Crystal record: Hf4MoSi3 (I4/mcm)

Hf4MoSi3 was built from Nb4MoSi3 (I4/mcm; itself a constructed crystal) by replacing Nb by Hf.

How was it computed?
We optimised the atoms and lattice with plane-wave r2SCAN in VASP, keeping the symmetry. For comparison we relaxed it with PBEsol (Quantum ESPRESSO) and the machine-learned potential SevenNet-l3i5.

Computing times, on virtual CPUs of a shared Intel Xeon server
Method | k-points | One run
r2SCAN (VASP) | 7×7×7 | not given
r2SCAN (GPAW) | 7×7×7 | 11 min on 8 CPUs
PBEsol (Quantum ESPRESSO) | 7×7×7 | not given
SevenNet-l3i5 | n/a | 1 s on 1 CPU
One run is the wall time to compute the 16-atom cell from scratch, at fixed geometry with those k-points, plus any analysis of its bands, orbitals and charges, which differs between methods.

The density of states is a broadened average over interpolated bands, and can be 20% or more from the value at the Fermi level itself.

Where are the atoms?
{"space_group": "I4/mcm (No. 140)", "abc_angstrom": [10.294, 10.294, 5.188], "angles": [90, 90, 90], "sites": [["Si", "4a", 0, 0, 0.25], ["Si", "8h", 0.3449, 0.1551, 0], ["Hf", "16k", 0.0798, 0.2182, 0], ["Mo", "4b", 0, 0.5, 0.25]]}

What is known of its stability?
At 0 K, SevenNet-l3i5 finds no imaginary vibration at the zone centre.

What does the calculation predict?
Method | Formation energy (eV/atom) | Volume per atom (Å³) | Bulk modulus (GPa) | Density of states within 0.4 eV of E_F (states/eV per atom)
r2SCAN | −0.743 | 17.18 | n/a | 0.49
PBEsol | −0.771 | 16.94 | n/a | 0.54
SevenNet-l3i5 | −0.719 | 17.49 | 149 | n/a

It has no band gap in r2SCAN, and the states at the Fermi level are mainly Hf d and Mo d.